Relaxed structures from a DFT study of Ge at the Σ5 (001) twist grain boundary in bcc Mo

They can include metastable forms and reference structures, such as a clean host or a free molecule. Learned potentials proposed many of the starting structures, and made any amorphous part.

A periodic cell (1 Ge and 163 Mo atoms), relaxed in r2SCAN with the first 32 atoms held:
164
Lattice="9.9636 0 0 0 9.9636 0 -1.9842 1.9842 26.1971" pbc="T T T"
Mo 8.542 0.077 0
Mo 5.398 1.915 0
Mo 3.56 5.059 0
Mo 0.416 6.897 0
Mo 2.547 2.244 0.391
Mo 6.412 4.729 0.389
Mo 7.529 7.226 0.391
Mo 1.431 9.711 0.389
Mo 3.637 0.346 1.726
Mo 0.344 1.646 1.73
Mo 8.619 5.328 1.726
Mo 5.326 6.629 1.73
Mo 7.367 2.426 1.924
Mo 4.48 3.487 1.946
Mo 1.596 4.55 1.923
Mo 2.384 7.408 1.924
Mo 9.462 8.469 1.946
Mo 6.578 9.532 1.923
Mo 4.986 2.981 24.251
Mo 1.066 5.079 24.274
Mo 3.925 5.868 24.273
Mo 0.004 7.963 24.251
Mo 6.049 10.062 24.274
Mo -1.057 10.85 24.273
Mo 1.845 2.138 24.471
Mo -1.837 3.827 24.467
Mo 6.827 7.12 24.471
Mo 3.145 8.81 24.467
Mo 6.228 4.914 25.808
Mo -1.239 6.03 25.807
Mo 1.246 9.896 25.808
Mo 3.743 11.012 25.807
Mo 8.489 0.497 3.421
Mo 5.456 1.496 3.412
Mo 2.482 2.451 3.402
Mo 9.465 3.486 3.412
Mo 6.481 4.521 3.394
Mo 3.507 5.473 3.415
Mo 0.474 6.479 3.409
Mo 7.464 7.439 3.397
Mo 4.48 8.469 3.408
Mo 1.495 9.505 3.399
Mo 5.475 6.486 4.944
Mo 3.485 0.489 4.951
Mo 0.493 1.503 4.974
Mo 7.47 2.488 4.991
Mo 4.481 3.484 5.01
Mo 1.497 4.481 4.998
Mo 8.466 5.468 4.951
Mo 2.487 7.475 4.991
Mo 9.464 8.469 5.005
Mo 6.481 9.466 5.004
Mo -0.494 3.483 6.545
Mo 6.477 4.486 6.54
Mo 0.492 6.476 6.526
Mo 4.48 8.468 6.546
Mo 1.488 9.472 6.541
Mo 5.476 1.494 6.55
Mo 2.489 2.489 6.561
Mo 3.493 5.467 6.56
Mo 7.465 7.48 6.553
Mo 8.471 10.457 6.569
Mo 7.478 2.491 8.115
Mo 8.45 5.477 8.098
Mo 5.477 6.477 8.095
Mo 2.505 7.474 8.105
Mo 3.475 10.459 8.108
Mo 0.495 1.494 8.17
Mo 4.492 3.482 8.163
Mo 1.499 4.497 8.159
Mo -0.505 8.451 8.163
Mo 6.467 9.466 8.162
Mo 0.497 6.474 9.587
Mo 5.479 1.494 9.658
Mo 2.524 2.548 9.719
Mo -0.47 3.51 9.668
Mo 6.453 4.476 9.679
Mo 3.476 5.432 9.729
Mo 7.482 7.516 9.725
Mo 4.505 8.475 9.687
Mo 1.463 9.441 9.664
Mo 8.432 10.402 9.728
Ge 0.502 1.494 11.102
Mo 5.48 6.476 11.138
Mo 7.628 2.556 11.173
Mo 8.347 5.385 11.196
Mo 2.607 7.562 11.19
Mo 3.328 10.395 11.175
Mo 4.74 3.265 11.42
Mo 6.22 9.686 11.42
Mo 1.184 4.905 11.497
Mo -0.184 8.031 11.505
Mo 2.361 2.787 12.564
Mo 8.602 10.166 12.561
Mo 3.563 5.177 12.663
Mo 7.397 7.776 12.662
Mo -0.282 2.988 13.208
Mo 6.308 4.997 13.187
Mo 4.656 7.956 13.181
Mo 1.279 9.962 13.213
Mo 6.79 2.026 13.453
Mo -0.813 5.943 13.501
Mo 1.818 7.007 13.501
Mo 4.175 10.927 13.454
Mo 4.867 3.098 14.815
Mo 1.117 4.844 14.819
Mo -0.112 8.099 14.824
Mo 6.098 9.849 14.812
Mo 1.952 1.923 14.984
Mo 7.974 3.975 14.989
Mo 4.038 6.049 15.024
Mo 6.929 6.896 15.024
Mo 2.994 8.975 14.989
Mo -0.951 11.022 14.982
Mo 6.948 1.984 16.485
Mo -0.007 2.995 16.491
Mo 2.991 3.977 16.492
Mo 5.986 4.956 16.505
Mo -0.961 5.971 16.508
Mo 1.965 6.974 16.503
Mo 4.981 7.99 16.498
Mo 7.975 8.967 16.49
Mo 1.009 9.95 16.496
Mo 4.019 10.961 16.489
Mo 4.977 2.985 18.037
Mo 1.009 4.975 18.04
Mo -0.007 7.972 18.037
Mo 5.988 9.961 18.039
Mo 1.996 1.984 18.076
Mo 7.975 3.978 18.08
Mo 3.994 5.973 18.079
Mo 6.976 6.97 18.086
Mo 2.992 8.963 18.08
Mo -0.99 10.957 18.068
Mo 6.975 1.988 19.634
Mo 0.003 2.984 19.641
Mo 2.993 3.977 19.637
Mo -0.992 5.972 19.647
Mo 1.993 6.972 19.638
Mo 4.983 7.968 19.644
Mo 7.974 8.958 19.637
Mo 1.004 9.957 19.647
Mo 3.99 10.956 19.642
Mo 5.987 4.974 19.651
Mo 1.987 1.987 21.243
Mo 4.986 2.983 21.191
Mo 7.985 3.977 21.245
Mo 1 4.98 21.197
Mo 3.988 5.968 21.205
Mo 6.97 6.971 21.245
Mo 0.005 7.966 21.19
Mo 3.004 8.959 21.245
Mo 5.982 9.964 21.197
Mo -0.993 10.95 21.202
Mo 6.977 2.006 22.777
Mo 0.004 2.982 22.784
Mo 2.997 3.957 22.782
Mo 6.021 4.98 22.798
Mo -1.028 5.966 22.796
Mo 1.994 6.988 22.778
Mo 4.986 7.965 22.786
Mo 7.979 8.94 22.781
Mo 1.039 9.962 22.798
Mo 3.953 10.949 22.795

A periodic cell (1 Ge and 163 Mo atoms), relaxed in r2SCAN with the first 32 atoms held:
164
Lattice="9.9636 0 0 0 9.9636 0 -1.9842 1.9842 26.1971" pbc="T T T"
Mo 8.542 0.077 0
Mo 5.398 1.915 0
Mo 3.56 5.059 0
Mo 0.416 6.897 0
Mo 2.547 2.244 0.391
Mo 6.412 4.729 0.389
Mo 7.529 7.226 0.391
Mo 1.431 9.711 0.389
Mo 3.637 0.346 1.726
Mo 0.344 1.646 1.73
Mo 8.619 5.328 1.726
Mo 5.326 6.629 1.73
Mo 7.367 2.426 1.924
Mo 4.48 3.487 1.946
Mo 1.596 4.55 1.923
Mo 2.384 7.408 1.924
Mo 9.462 8.469 1.946
Mo 6.578 9.532 1.923
Mo 4.986 2.981 24.251
Mo 1.066 5.079 24.274
Mo 3.925 5.868 24.273
Mo 0.004 7.963 24.251
Mo 6.049 10.062 24.274
Mo -1.057 10.85 24.273
Mo 1.845 2.138 24.471
Mo -1.837 3.827 24.467
Mo 6.827 7.12 24.471
Mo 3.145 8.81 24.467
Mo 6.228 4.914 25.808
Mo -1.239 6.03 25.807
Mo 1.246 9.896 25.808
Mo 3.743 11.012 25.807
Mo 8.484 0.494 3.419
Mo 5.454 1.498 3.412
Mo 2.481 2.455 3.4
Mo 9.46 3.488 3.41
Mo 6.475 4.523 3.396
Mo 3.503 5.479 3.418
Mo 0.471 6.48 3.414
Mo 7.462 7.436 3.4
Mo 4.479 8.469 3.409
Mo 1.494 9.506 3.394
Mo 3.481 0.49 4.946
Mo 0.488 1.508 4.944
Mo 8.464 5.473 4.946
Mo 5.47 6.489 4.948
Mo 7.463 2.493 4.985
Mo 4.478 3.489 4.999
Mo 1.493 4.487 4.993
Mo 2.48 7.475 4.986
Mo 9.459 8.471 5.004
Mo 6.474 9.467 4.996
Mo 9.46 3.489 6.547
Mo 6.467 4.491 6.54
Mo 4.478 8.472 6.547
Mo 1.481 9.474 6.537
Mo 8.459 0.498 6.562
Mo 5.468 1.5 6.551
Mo 2.481 2.497 6.552
Mo 3.483 5.479 6.557
Mo 0.487 6.481 6.55
Mo 7.464 7.476 6.552
Mo 0.484 1.504 8.095
Mo 7.467 2.492 8.111
Mo 8.453 5.484 8.102
Mo 5.47 6.482 8.109
Mo 2.483 7.478 8.105
Mo 3.466 10.473 8.095
Mo 4.477 3.484 8.153
Mo 1.485 4.503 8.153
Mo -0.511 8.465 8.165
Mo 6.461 9.478 8.155
Mo 5.462 1.511 9.681
Mo 2.487 2.536 9.706
Mo -0.491 3.49 9.684
Mo 6.452 4.492 9.671
Mo 3.478 5.458 9.701
Mo 0.492 6.479 9.675
Mo 7.461 7.517 9.703
Mo 4.479 8.492 9.664
Mo 1.452 9.487 9.67
Mo 8.433 10.419 9.719
Mo 0.475 1.507 11.149
Mo 2.552 7.561 11.141
Mo 7.551 2.556 11.173
Mo 8.366 5.42 11.175
Mo 5.473 6.485 11.175
Mo 3.354 10.427 11.162
Mo 4.628 3.359 11.377
Mo 1.347 4.659 11.381
Mo -0.311 8.291 11.414
Mo 6.247 9.633 11.389
Mo 2.428 2.769 12.71
Mo 3.574 5.281 12.7
Mo 7.407 7.696 12.705
Mo 8.495 10.192 12.688
Mo 6.513 4.795 13.043
Mo -0.427 3.051 13.102
Ge 4.609 8.103 13.091
Mo 1.301 10.003 13.174
Mo 6.718 2.014 13.502
Mo -0.716 5.917 13.481
Mo 1.813 7.053 13.494
Mo 4.208 10.898 13.487
Mo 4.822 3.158 14.791
Mo 1.169 4.839 14.815
Mo -0.109 8.103 14.824
Mo 6.146 9.739 14.806
Mo 1.941 1.891 15.023
Mo 7.991 3.958 15.047
Mo 4.082 6.043 15.05
Mo 6.957 6.84 15.034
Mo 3.007 8.961 15.021
Mo -0.926 11.033 15.02
Mo 6.94 1.955 16.479
Mo 0.01 2.994 16.512
Mo 3 3.977 16.514
Mo 6.006 4.938 16.522
Mo -0.944 5.972 16.493
Mo 1.98 6.963 16.497
Mo 5.013 7.964 16.532
Mo 7.994 8.948 16.509
Mo 1.01 9.937 16.525
Mo 4.035 10.945 16.495
Mo 4.985 2.975 18.032
Mo 1.023 4.97 18.045
Mo 0.003 7.962 18.044
Mo 5.997 9.947 18.043
Mo 2.003 1.975 18.095
Mo 7.986 3.97 18.102
Mo 3.998 5.968 18.09
Mo 6.993 6.952 18.102
Mo 2.999 8.957 18.089
Mo -0.989 10.952 18.085
Mo 6.981 1.981 19.635
Mo 2.999 3.972 19.645
Mo -0.984 5.966 19.645
Mo 1.999 6.967 19.639
Mo 4.991 7.962 19.649
Mo 7.983 8.952 19.644
Mo 3.995 10.949 19.645
Mo 0.008 2.98 19.651
Mo 5.992 4.964 19.659
Mo 1.01 9.952 19.657
Mo 4.991 2.978 21.192
Mo 1.005 4.977 21.204
Mo 3.993 5.964 21.21
Mo 0.008 7.961 21.197
Mo 3.007 8.954 21.25
Mo 5.986 9.958 21.2
Mo -0.989 10.946 21.211
Mo 1.992 1.985 21.251
Mo 7.99 3.972 21.254
Mo 6.972 6.965 21.251
Mo 6.977 2.004 22.779
Mo 0.006 2.981 22.789
Mo 2.999 3.955 22.784
Mo 6.023 4.977 22.802
Mo -1.027 5.964 22.797
Mo 1.997 6.986 22.78
Mo 4.988 7.962 22.788
Mo 7.98 8.938 22.785
Mo 1.04 9.959 22.801
Mo 3.955 10.945 22.796

A slab (1 Ge and 163 Mo atoms), relaxed in r2SCAN with the first 32 atoms held:
164
Lattice="9.9636 0 0 0 9.9636 0 0 0 38.3" pbc="T T F"
Mo 6.091 0.108 15.738
Mo 8.925 0.887 15.743
Mo 5.013 2.987 15.703
Mo 1.109 5.09 15.738
Mo 3.943 5.869 15.743
Mo 0.031 7.969 15.703
Mo 1.841 2.189 15.95
Mo 8.189 3.787 15.952
Mo 6.823 7.171 15.95
Mo 3.207 8.769 15.952
Mo 3.747 1.057 17.239
Mo 6.282 4.921 17.241
Mo 8.729 6.039 17.239
Mo 1.3 9.903 17.241
Mo 6.525 2.136 17.725
Mo 3.495 3.86 17.706
Mo 1.543 7.118 17.725
Mo 8.477 8.842 17.706
Mo 9.441 1.721 18.032
Mo 0.591 4.265 18.031
Mo 4.458 6.703 18.032
Mo 5.572 9.247 18.031
Mo 1.653 2.368 19.405
Mo 8.374 3.621 19.4
Mo 6.635 7.35 19.405
Mo 3.392 8.603 19.4
Mo 7.506 0.505 19.589
Mo 4.61 1.551 19.585
Mo 5.417 4.436 19.588
Mo 2.524 5.487 19.589
Mo 9.592 6.533 19.585
Mo 0.435 9.418 19.588
Mo 8.78 1.109 6.5
Mo 2.246 1.885 6.504
Mo 4.793 3.1 6.502
Mo 8.227 3.881 6.504
Mo 0.806 5.091 6.501
Mo 4.243 5.868 6.501
Mo 6.786 7.078 6.504
Mo 0.256 7.859 6.502
Mo 2.804 9.074 6.504
Mo 6.233 9.85 6.5
Mo 1.017 0.008 7.944
Mo 4.032 0.987 7.944
Mo 6.993 1.999 7.941
Mo 0.048 2.98 7.94
Mo 3.008 3.991 7.943
Mo 6.025 4.974 7.946
Mo 8.988 5.984 7.946
Mo 2.041 6.968 7.943
Mo 5.001 7.979 7.94
Mo 8.02 8.959 7.941
Mo 6.014 0.001 9.538
Mo 8.999 0.994 9.538
Mo 2.028 1.992 9.55
Mo 5.012 2.988 9.534
Mo 8.007 3.983 9.549
Mo 1.026 4.986 9.538
Mo 4.024 5.973 9.538
Mo 7.006 6.976 9.549
Mo 0.037 7.971 9.534
Mo 3.021 8.967 9.55
Mo 4.015 0.996 11.11
Mo 7.005 1.994 11.098
Mo 0.035 2.988 11.098
Mo 3.024 3.982 11.099
Mo 6.017 4.98 11.109
Mo 8.995 5.979 11.109
Mo 2.025 6.977 11.099
Mo 5.015 7.971 11.098
Mo 8.008 8.964 11.098
Mo 1.034 9.962 11.11
Mo 6.013 0.007 12.674
Mo 9 0.988 12.675
Mo 2.018 1.996 12.721
Mo 5.014 2.99 12.665
Mo 8.016 3.981 12.721
Mo 1.026 4.992 12.673
Mo 4.023 5.967 12.674
Mo 6.996 6.978 12.721
Mo 0.035 7.969 12.665
Mo 3.032 8.963 12.721
Mo 7.006 2.013 14.229
Mo 0.034 2.988 14.222
Mo 3.026 3.965 14.229
Mo 2.024 6.994 14.23
Mo 5.016 7.972 14.222
Mo 8.007 8.947 14.229
Mo 1.073 0.007 14.261
Mo 3.976 0.988 14.26
Mo 6.051 4.99 14.26
Mo 8.961 5.968 14.259
Mo 2.522 0.504 21.053
Mo 9.501 1.537 21.056
Mo 6.526 2.492 21.065
Mo 3.5 3.495 21.065
Mo 0.529 4.454 21.055
Mo 7.504 5.485 21.05
Mo 4.518 6.517 21.054
Mo 1.544 7.475 21.064
Mo 8.481 8.478 21.063
Mo 5.508 9.436 21.054
Mo 1.528 2.487 22.626
Mo 8.5 3.501 22.623
Mo 6.51 7.469 22.619
Mo 3.517 8.484 22.622
Mo 7.504 0.504 22.658
Mo 4.516 1.502 22.659
Mo 5.508 4.489 22.658
Mo 2.521 5.484 22.659
Mo 9.499 6.481 22.659
Mo 0.527 9.472 22.659
Mo 2.52 0.502 24.198
Mo 9.496 1.505 24.198
Mo 6.511 2.497 24.194
Mo 3.516 3.49 24.204
Mo 0.53 4.488 24.198
Mo 7.503 5.483 24.195
Mo 4.514 6.485 24.194
Mo 1.529 7.478 24.193
Mo 8.499 8.473 24.201
Mo 5.511 9.47 24.194
Mo 7.502 0.506 25.801
Mo 4.52 1.504 25.802
Mo 1.527 2.495 25.81
Mo 8.498 3.487 25.796
Mo 5.51 4.487 25.8
Mo 2.516 5.486 25.805
Mo 9.502 6.482 25.8
Mo 6.509 7.477 25.77
Mo 3.514 8.473 25.792
Mo 0.532 9.47 25.803
Mo 9.489 1.502 27.349
Mo 6.508 2.495 27.318
Mo 0.532 4.495 27.349
Mo 7.515 5.478 27.34
Mo 4.508 6.469 27.339
Mo 1.526 7.478 27.317
Mo 8.505 8.485 27.342
Mo 5.498 9.477 27.337
Mo 2.518 0.497 27.351
Mo 3.525 3.489 27.352
Mo 6.507 7.476 28.886
Mo 7.476 0.516 28.963
Mo 4.508 1.522 28.984
Mo 1.525 2.494 28.978
Mo 8.508 3.471 28.983
Mo 5.538 4.475 28.965
Mo 2.499 5.477 28.983
Mo 9.51 6.509 28.965
Mo 3.506 8.448 28.962
Mo 0.55 9.476 28.982
Mo 6.509 2.495 30.318
Mo 1.527 7.479 30.317
Mo 2.637 0.537 30.41
Mo 9.531 1.384 30.408
Mo 3.483 3.607 30.409
Mo 0.412 4.453 30.408
Mo 7.525 5.614 30.415
Mo 4.641 6.461 30.415
Mo 8.37 8.498 30.418
Mo 5.486 9.344 30.413
Ge 1.525 2.496 31.724
Mo 6.504 7.48 31.793

A slab (1 Ge and 164 Mo atoms), relaxed in r2SCAN with the first 32 atoms held:
165
Lattice="9.9636 0 0 0 9.9636 0 0 0 38.3" pbc="T T F"
Mo 6.091 0.108 15.738
Mo 8.925 0.887 15.743
Mo 5.013 2.987 15.703
Mo 1.109 5.09 15.738
Mo 3.943 5.869 15.743
Mo 0.031 7.969 15.703
Mo 1.841 2.189 15.95
Mo 8.189 3.787 15.952
Mo 6.823 7.171 15.95
Mo 3.207 8.769 15.952
Mo 3.747 1.057 17.239
Mo 6.282 4.921 17.241
Mo 8.729 6.039 17.239
Mo 1.3 9.903 17.241
Mo 6.525 2.136 17.725
Mo 3.495 3.86 17.706
Mo 1.543 7.118 17.725
Mo 8.477 8.842 17.706
Mo 9.441 1.721 18.032
Mo 0.591 4.265 18.031
Mo 4.458 6.703 18.032
Mo 5.572 9.247 18.031
Mo 1.653 2.368 19.405
Mo 8.374 3.621 19.4
Mo 6.635 7.35 19.405
Mo 3.392 8.603 19.4
Mo 7.506 0.505 19.589
Mo 4.61 1.551 19.585
Mo 5.417 4.436 19.588
Mo 2.524 5.487 19.589
Mo 9.592 6.533 19.585
Mo 0.435 9.418 19.588
Mo 8.777 1.11 6.499
Mo 2.243 1.886 6.504
Mo 4.791 3.1 6.501
Mo 8.223 3.881 6.505
Mo 0.806 5.091 6.501
Mo 4.239 5.868 6.501
Mo 6.784 7.078 6.504
Mo 0.254 7.859 6.5
Mo 2.8 9.075 6.503
Mo 6.231 9.85 6.499
Mo 1.015 0.009 7.944
Mo 4.03 0.988 7.944
Mo 6.991 2 7.941
Mo 0.046 2.981 7.94
Mo 3.006 3.991 7.942
Mo 6.023 4.975 7.945
Mo 8.985 5.985 7.945
Mo 2.039 6.968 7.942
Mo 4.999 7.979 7.939
Mo 8.017 8.96 7.941
Mo 6.012 0.002 9.537
Mo 8.997 0.995 9.537
Mo 2.026 1.992 9.55
Mo 5.01 2.988 9.534
Mo 8.005 3.983 9.549
Mo 1.024 4.986 9.538
Mo 4.021 5.974 9.538
Mo 7.004 6.976 9.549
Mo 0.035 7.971 9.534
Mo 3.019 8.968 9.549
Mo 4.014 0.997 11.11
Mo 7.004 1.995 11.098
Mo 0.033 2.989 11.098
Mo 3.022 3.982 11.099
Mo 6.016 4.98 11.109
Mo 8.994 5.979 11.109
Mo 2.024 6.977 11.099
Mo 5.013 7.971 11.098
Mo 8.006 8.965 11.098
Mo 1.032 9.963 11.11
Mo 6.011 0.007 12.674
Mo 8.999 0.988 12.675
Mo 2.016 1.996 12.721
Mo 5.013 2.99 12.665
Mo 8.015 3.981 12.72
Mo 1.025 4.992 12.673
Mo 4.022 5.967 12.673
Mo 6.995 6.978 12.72
Mo 0.034 7.969 12.665
Mo 3.03 8.963 12.721
Mo 7.006 2.013 14.229
Mo 0.033 2.987 14.222
Mo 3.025 3.965 14.229
Mo 2.023 6.994 14.229
Mo 5.015 7.972 14.222
Mo 8.006 8.947 14.229
Mo 1.072 0.007 14.261
Mo 3.976 0.988 14.26
Mo 6.051 4.991 14.26
Mo 8.961 5.968 14.259
Mo 2.523 0.501 21.053
Mo 9.501 1.536 21.056
Mo 6.526 2.491 21.067
Mo 3.5 3.493 21.066
Mo 0.529 4.453 21.055
Mo 7.503 5.483 21.053
Mo 4.519 6.515 21.054
Mo 1.545 7.473 21.068
Mo 8.482 8.476 21.065
Mo 5.511 9.435 21.056
Mo 1.528 2.483 22.62
Mo 8.498 3.498 22.622
Mo 6.51 7.464 22.622
Mo 3.519 8.48 22.62
Mo 7.504 0.501 22.656
Mo 4.518 1.497 22.66
Mo 5.51 4.484 22.659
Mo 2.523 5.481 22.659
Mo 9.5 6.479 22.655
Mo 0.528 9.466 22.657
Mo 2.524 0.497 24.197
Mo 9.497 1.5 24.197
Mo 6.513 2.492 24.2
Mo 3.519 3.485 24.208
Mo 0.531 4.484 24.194
Mo 7.503 5.477 24.2
Mo 4.516 6.481 24.195
Mo 1.531 7.473 24.196
Mo 8.5 8.467 24.204
Mo 5.515 9.466 24.198
Mo 7.5 0.497 25.801
Mo 4.521 1.496 25.81
Mo 1.528 2.49 25.78
Mo 8.496 3.483 25.794
Mo 5.512 4.478 25.808
Mo 2.524 5.481 25.804
Mo 9.506 6.472 25.796
Mo 6.51 7.468 25.786
Mo 3.52 8.467 25.791
Mo 0.532 9.461 25.802
Mo 2.527 0.486 27.342
Mo 9.492 1.49 27.341
Mo 6.513 2.478 27.332
Mo 0.533 4.491 27.335
Mo 4.501 6.485 27.344
Mo 1.524 7.477 27.315
Mo 8.513 8.465 27.35
Mo 5.518 9.475 27.344
Mo 3.523 3.481 27.365
Mo 7.512 5.471 27.355
Mo 1.519 2.476 28.895
Mo 6.509 7.471 28.903
Mo 7.498 0.472 28.977
Mo 4.525 1.52 28.995
Mo 8.51 3.462 28.965
Mo 5.532 4.481 28.957
Mo 2.499 5.472 28.971
Mo 9.51 6.493 28.967
Mo 3.502 8.463 28.962
Mo 0.55 9.458 28.993
Mo 1.559 7.446 30.319
Mo 2.507 0.628 30.416
Mo 9.581 1.477 30.412
Mo 6.523 2.532 30.378
Mo 0.518 4.373 30.404
Mo 7.521 5.554 30.45
Mo 4.567 6.513 30.434
Mo 8.385 8.463 30.433
Mo 5.542 9.345 30.419
Mo 3.424 3.498 30.513
Mo 1.512 2.502 31.803
Ge 5.506 4.489 31.788
Mo 6.477 7.424 31.812

A slab (1 Ge and 164 Mo atoms), relaxed in r2SCAN with the first 32 atoms held:
165
Lattice="9.9636 0 0 0 9.9636 0 0 0 38.3" pbc="T T F"
Mo 6.091 0.108 15.738
Mo 8.925 0.887 15.743
Mo 5.013 2.987 15.703
Mo 1.109 5.09 15.738
Mo 3.943 5.869 15.743
Mo 0.031 7.969 15.703
Mo 1.841 2.189 15.95
Mo 8.189 3.787 15.952
Mo 6.823 7.171 15.95
Mo 3.207 8.769 15.952
Mo 3.747 1.057 17.239
Mo 6.282 4.921 17.241
Mo 8.729 6.039 17.239
Mo 1.3 9.903 17.241
Mo 6.525 2.136 17.725
Mo 3.495 3.86 17.706
Mo 1.543 7.118 17.725
Mo 8.477 8.842 17.706
Mo 9.441 1.721 18.032
Mo 0.591 4.265 18.031
Mo 4.458 6.703 18.032
Mo 5.572 9.247 18.031
Mo 1.653 2.368 19.405
Mo 8.374 3.621 19.4
Mo 6.635 7.35 19.405
Mo 3.392 8.603 19.4
Mo 7.506 0.505 19.589
Mo 4.61 1.551 19.585
Mo 5.417 4.436 19.588
Mo 2.524 5.487 19.589
Mo 9.592 6.533 19.585
Mo 0.435 9.418 19.588
Ge 3.978 0.923 5.206
Mo 6.043 0.01 6.492
Mo 8.929 0.795 6.524
Mo 2.023 2.068 6.489
Mo 5.021 2.946 6.497
Mo 8.062 4.213 6.51
Mo 0.912 4.776 6.502
Mo 4.111 6.205 6.508
Mo 6.857 6.801 6.521
Mo 0.205 8.162 6.498
Mo 2.948 8.834 6.459
Mo 4.027 1.005 7.949
Mo 6.997 1.978 7.9
Mo 0.003 2.984 7.936
Mo 3.025 3.972 7.901
Mo 9.003 5.994 7.93
Mo 2.013 6.957 7.938
Mo 8.012 8.954 7.947
Mo 1.037 0.028 7.954
Mo 6.002 4.972 7.965
Mo 5.019 7.991 7.96
Mo 6.02 0.004 9.549
Mo 8.989 0.993 9.547
Mo 5.016 2.992 9.543
Mo 8.001 3.98 9.543
Mo 1.025 4.979 9.526
Mo 4.007 5.97 9.536
Mo 0.038 7.971 9.535
Mo 3.019 8.965 9.543
Mo 2.019 2.008 9.555
Mo 7.008 6.968 9.559
Mo 1.031 0.003 11.106
Mo 4.013 1.002 11.101
Mo 7.003 1.995 11.089
Mo 0.031 2.989 11.096
Mo 3.025 3.984 11.087
Mo 6.014 4.982 11.111
Mo 9.001 5.981 11.104
Mo 2.023 6.976 11.1
Mo 5.013 7.972 11.102
Mo 8.007 8.963 11.098
Mo 6.01 0.011 12.677
Mo 9.002 0.985 12.678
Mo 2.014 2 12.724
Mo 5.012 2.988 12.667
Mo 8.014 3.982 12.718
Mo 1.027 4.991 12.669
Mo 4.02 5.97 12.675
Mo 6.998 6.978 12.724
Mo 0.036 7.974 12.665
Mo 3.032 8.962 12.72
Mo 7.004 2.014 14.228
Mo 0.033 2.99 14.223
Mo 3.025 3.966 14.226
Mo 2.024 6.996 14.231
Mo 5.015 7.972 14.223
Mo 8.007 8.947 14.229
Mo 1.07 0.009 14.259
Mo 3.978 0.988 14.259
Mo 6.053 4.992 14.261
Mo 8.96 5.967 14.256
Mo 2.523 0.505 21.051
Mo 9.501 1.537 21.054
Mo 6.527 2.494 21.066
Mo 3.5 3.497 21.064
Mo 0.528 4.456 21.055
Mo 7.505 5.487 21.051
Mo 4.519 6.519 21.055
Mo 1.545 7.476 21.066
Mo 8.481 8.479 21.064
Mo 5.51 9.438 21.054
Mo 1.528 2.49 22.621
Mo 8.5 3.504 22.622
Mo 6.51 7.471 22.621
Mo 3.518 8.486 22.622
Mo 7.503 0.506 22.658
Mo 4.518 1.503 22.659
Mo 5.509 4.492 22.658
Mo 2.522 5.488 22.658
Mo 9.499 6.485 22.658
Mo 0.527 9.473 22.658
Mo 2.521 0.505 24.197
Mo 9.497 1.509 24.197
Mo 6.512 2.5 24.196
Mo 3.518 3.494 24.203
Mo 0.531 4.492 24.196
Mo 7.503 5.487 24.197
Mo 4.515 6.49 24.197
Mo 1.53 7.482 24.196
Mo 8.5 8.475 24.203
Mo 5.513 9.474 24.196
Mo 7.502 0.511 25.804
Mo 4.522 1.506 25.803
Mo 1.529 2.5 25.782
Mo 8.498 3.495 25.796
Mo 5.512 4.492 25.802
Mo 2.52 5.493 25.804
Mo 9.504 6.488 25.803
Mo 6.51 7.482 25.782
Mo 3.516 8.477 25.795
Mo 0.53 9.474 25.802
Mo 2.522 0.498 27.344
Mo 9.487 1.506 27.342
Mo 6.509 2.501 27.317
Mo 3.53 3.496 27.345
Mo 0.53 4.505 27.341
Mo 7.504 5.48 27.345
Mo 4.506 6.487 27.342
Mo 1.528 7.483 27.317
Mo 8.511 8.478 27.345
Mo 5.512 9.486 27.341
Mo 1.527 2.5 28.899
Mo 6.508 7.482 28.899
Mo 7.484 0.518 28.982
Mo 4.525 1.526 28.984
Mo 8.493 3.479 28.983
Mo 5.532 4.485 28.982
Mo 2.503 5.5 28.982
Mo 9.507 6.508 28.984
Mo 3.511 8.461 28.983
Mo 0.55 9.467 28.982
Mo 6.51 2.504 30.324
Mo 1.528 7.486 30.324
Mo 2.536 0.639 30.422
Mo 9.627 1.492 30.421
Mo 3.389 3.513 30.424
Mo 0.515 4.366 30.42
Mo 7.518 5.621 30.422
Mo 4.645 6.474 30.421
Mo 8.371 8.495 30.424
Mo 5.497 9.347 30.42
Mo 1.526 2.505 31.806
Mo 6.508 7.486 31.806
